Relaxed structures: P42/nmc HfO2(001) on Pca21 CoAsS(010)

5 cells of HfO2(001) on 2 of CoAsS(010), with [2-10] along [101]; the film is strained by −1.6% and −1.7% in the plane and +1.0% along its normal. The learned potential PET-MAD placed the film on the substrate, for up to three pairs of terminations. DFT then relaxed up to 6 Å on each side of the interface, with the rest of the substrate held and the rest of the film rigid, and the same atoms of each slab alone.

The interface (32 As, 32 Co, 35 Hf, 70 O and 32 S atoms), relaxed in r2SCAN+rVV10:
201
Lattice="5.5386 5.544 0 -5.5386 5.544 0 0 0 53.76" pbc="T T F"
S 0.743 3.475 6.937
S -2.026 4.838 6.936
S 3.513 4.838 6.936
S 0.743 9.019 6.937
Co -2.802 2.874 7.615
Co 2.736 2.874 7.615
Co -0.032 5.437 7.616
Co -0.031 10.981 7.616
As -0.669 2.096 8.125
As -3.436 6.215 8.125
As 2.103 6.215 8.125
As -0.669 7.64 8.125
As -3.439 3.445 9.688
As 2.1 3.445 9.688
As -0.67 4.868 9.688
As -0.67 10.412 9.688
Co -0.006 2.726 10.387
Co -2.774 5.588 10.387
Co 2.765 5.588 10.387
Co -0.006 8.27 10.387
S -2.092 2.109 10.979
S -4.862 6.206 10.978
S 0.677 6.206 10.978
S -2.092 7.653 10.979
S 0.666 3.426 12.429
S -2.103 4.89 12.429
S 3.435 4.89 12.429
S 0.666 8.97 12.429
Co -2.766 2.801 13.04
Co 2.772 2.801 13.04
Co 0.003 5.515 13.04
Co 0.003 11.059 13.04
As -0.65 2.108 13.758
As -3.42 6.208 13.758
As 2.119 6.208 13.758
As -0.65 7.652 13.758
As -3.42 3.436 15.203
As 2.119 3.436 15.203
As -0.65 4.88 15.203
As -0.65 10.424 15.203
Co 0.003 2.743 15.921
Co -2.766 5.573 15.921
Co 2.772 5.573 15.921
Co 0.003 8.287 15.921
S -2.103 2.118 16.532
S -4.873 6.198 16.532
S 0.666 6.198 16.532
S -2.103 7.662 16.532
S 0.666 3.426 17.979
S -2.103 4.89 17.979
S 3.435 4.89 17.979
S 0.666 8.97 17.979
Co -2.766 2.801 18.59
Co 2.772 2.801 18.59
Co 0.003 5.515 18.59
Co 0.003 11.059 18.59
As -0.65 2.108 19.308
As -3.42 6.208 19.308
As 2.119 6.208 19.308
As -0.65 7.652 19.308
As -3.42 3.436 20.753
As 2.119 3.436 20.753
As -0.65 4.88 20.753
As -0.65 10.424 20.753
Co 0.003 2.743 21.471
Co -2.766 5.573 21.471
Co 2.772 5.573 21.471
Co 0.003 8.287 21.471
S -2.103 2.118 22.082
S -4.873 6.198 22.082
S 0.666 6.198 22.082
S -2.103 7.662 22.082
S 0.667 3.431 23.533
S -2.096 4.888 23.544
S 3.44 4.889 23.518
S 0.674 8.979 23.518
Co 2.772 2.8 24.131
Co 0.003 11.062 24.138
Co -2.769 2.802 24.164
Co 0.002 5.515 24.16
As -0.659 2.112 24.843
As -0.647 7.658 24.817
As -3.42 6.191 24.86
As 2.129 6.203 24.857
As 2.107 3.432 26.296
As 4.857 4.881 26.296
As -0.635 4.893 26.399
As 2.099 8.965 26.356
Co 0.023 2.72 26.945
Co -0.072 8.297 26.92
Co -2.842 5.525 27.014
Co 2.787 5.585 26.961
S 0.804 6.406 27.466
S -2.079 7.524 27.465
S 0.639 0.653 27.568
S -1.98 2.09 27.664
O 3.04 5.026 28.943
O -0.351 8.839 28.897
O -2.957 4.681 28.977
O 1.401 2.642 29.28
O 0.049 4.904 29.346
Hf -2.255 8.724 29.814
Hf -0.146 1.876 30.116
Hf 1.61 5.865 30.063
Hf 1.009 9.544 30.054
Hf -1.585 5.145 30.321
O -5.129 5.692 30.877
O 1.478 7.769 30.875
O -2.083 6.974 31.031
O -1.112 3.356 31.128
O 2.269 4.345 31.308
O 3.576 6.585 31.529
O -0.784 9.1 31.559
O -3.134 4.519 31.763
O 0.097 5.692 31.755
O 0.916 2.248 31.862
Hf -2.612 2.667 32.575
Hf 3.869 5.006 32.719
Hf -3.86 6.158 32.735
Hf -0.538 7.383 32.692
Hf 0.603 3.972 32.786
O 1.182 7.931 33.646
O -0.008 0.102 33.711
O -2.182 6.819 33.7
O -1.125 3.456 33.772
O 2.244 4.536 33.845
O 3.344 6.75 34.217
O -1.071 8.955 34.243
O 1.128 2.334 34.327
O 0.024 5.7 34.296
O -3.348 4.697 34.353
Hf -0.525 1.765 35.325
Hf 2.798 2.874 35.325
Hf -1.633 5.091 35.325
Hf 1.69 6.2 35.325
Hf 0.583 9.527 35.325
O 0.03 0.102 36.379
O -1.078 3.428 36.379
O 2.245 4.537 36.379
O -2.186 6.755 36.379
O 1.137 7.864 36.379
O 1.137 2.32 36.872
O -3.294 4.538 36.872
O 0.029 5.646 36.872
O 3.353 6.755 36.872
O -1.078 8.973 36.872
Hf -2.741 2.874 37.926
Hf 0.582 3.982 37.926
Hf 3.905 5.091 37.926
Hf -3.849 6.2 37.926
Hf -0.526 7.309 37.926
O 0.029 0.104 38.98
O -1.079 3.43 38.98
O 2.244 4.539 38.98
O -2.187 6.756 38.98
O 1.136 7.865 38.98
O 1.136 2.321 39.473
O -3.294 4.538 39.473
O 0.029 5.647 39.473
O 3.352 6.756 39.473
O -1.079 8.973 39.473
Hf -0.525 1.765 40.526
Hf 2.798 2.874 40.526
Hf -1.633 5.091 40.526
Hf 1.69 6.2 40.526
Hf 0.583 9.527 40.526
O 0.034 0.104 41.558
O -1.074 3.43 41.558
O 2.25 4.539 41.558
O -2.181 6.756 41.558
O 1.142 7.865 41.558
O 1.14 2.322 42.136
O -3.291 4.54 42.136
O 0.033 5.649 42.136
O 3.356 6.757 42.136
O -1.075 8.975 42.136
Hf -2.747 2.871 43.156
Hf 0.576 3.98 43.156
Hf 3.899 5.088 43.156
Hf -3.855 6.197 43.156
Hf -0.532 7.306 43.156
O 0.017 0.121 44.151
O -1.091 3.448 44.151
O 2.232 4.556 44.151
O -2.199 6.774 44.151
O 1.124 7.883 44.151
O 1.123 2.341 44.856
O -3.308 4.558 44.856
O 0.015 5.667 44.856
O 3.339 6.776 44.856
O -1.092 8.993 44.856
Hf -0.537 1.78 45.817
Hf 2.786 2.889 45.817
Hf -1.645 5.107 45.817
Hf 1.678 6.215 45.817
Hf 0.57 9.542 45.817
O 0.015 0.118 46.787
O -1.093 3.445 46.787
O 2.231 4.553 46.787
O -2.2 6.771 46.787
O 1.123 7.88 46.787

The strained slab of P42/nmc HfO2(001) alone (35 Hf and 70 O atoms), relaxed in r2SCAN+rVV10:
105
Lattice="5.5386 5.544 0 -5.5386 5.544 0 0 0 32" pbc="T T F"
O 1.486 2.499 7.15
O -2.945 4.717 7.15
O 0.379 5.824 7.15
O 3.702 6.934 7.15
O -0.729 9.152 7.15
Hf -0.177 1.944 8.114
Hf -1.285 5.27 8.114
Hf 2.038 6.378 8.115
Hf -2.393 8.596 8.115
Hf 0.93 9.705 8.115
O -0.721 3.61 9.075
O 2.603 4.719 9.075
O -5.152 5.828 9.075
O -1.827 6.936 9.075
O 1.494 8.045 9.075
O 1.499 2.502 9.778
O -2.933 4.72 9.778
O 0.392 5.829 9.779
O 3.713 6.937 9.779
O -0.717 9.155 9.779
Hf -2.382 3.056 10.772
Hf 0.942 4.165 10.772
Hf 4.264 5.274 10.771
Hf -3.489 6.383 10.772
Hf -0.166 7.491 10.771
O -0.718 3.606 11.792
O 2.605 4.714 11.792
O -5.149 5.823 11.792
O -1.826 6.932 11.792
O 1.497 8.041 11.792
O 1.497 2.497 12.368
O -2.934 4.715 12.368
O 0.389 5.824 12.368
O 3.712 6.932 12.368
O -0.719 9.15 12.368
Hf -0.169 1.956 13.399
Hf -1.277 5.283 13.399
Hf 2.046 6.392 13.399
Hf -2.385 8.609 13.399
Hf 0.938 9.718 13.399
O -0.722 3.62 14.454
O 2.601 4.729 14.454
O -5.153 5.837 14.454
O -1.83 6.946 14.454
O 1.493 8.055 14.454
O 1.493 2.511 14.947
O -2.938 4.729 14.947
O 0.385 5.838 14.947
O 3.708 6.947 14.947
O -0.723 9.164 14.947
Hf -2.385 3.065 16.001
Hf 0.938 4.174 16.001
Hf 4.261 5.283 16.001
Hf -3.493 6.392 16.001
Hf -0.17 7.5 16.001
O -0.723 3.621 17.054
O 2.6 4.73 17.054
O -5.154 5.839 17.054
O -1.831 6.948 17.054
O 1.492 8.057 17.054
O 1.492 2.512 17.547
O -2.939 4.73 17.547
O 0.384 5.838 17.547
O 3.708 6.947 17.547
O -0.723 9.165 17.547
Hf -0.169 1.956 18.601
Hf -1.277 5.283 18.601
Hf 2.046 6.392 18.601
Hf -2.385 8.609 18.601
Hf 0.938 9.718 18.601
O -0.718 3.621 19.633
O 2.605 4.73 19.633
O -5.149 5.839 19.633
O -1.826 6.948 19.633
O 1.498 8.057 19.633
O 1.496 2.514 20.211
O -2.935 4.731 20.211
O 0.388 5.84 20.211
O 3.711 6.949 20.211
O -0.72 9.166 20.211
Hf -2.392 3.062 21.231
Hf 0.932 4.171 21.231
Hf 4.255 5.28 21.231
Hf -3.499 6.389 21.231
Hf -0.176 7.498 21.231
O -0.735 3.639 22.226
O 2.588 4.748 22.226
O -5.166 5.857 22.226
O -1.843 6.965 22.226
O 1.48 8.074 22.226
O 1.479 2.532 22.931
O -2.952 4.75 22.931
O 0.371 5.859 22.931
O 3.694 6.967 22.931
O -0.737 9.185 22.931
Hf -0.182 1.972 23.892
Hf -1.289 5.298 23.892
Hf 2.034 6.407 23.892
Hf -2.397 8.625 23.892
Hf 0.926 9.733 23.892
O -0.737 3.636 24.862
O 2.586 4.745 24.862
O -5.168 5.854 24.862
O -1.845 6.963 24.862
O 1.478 8.071 24.862
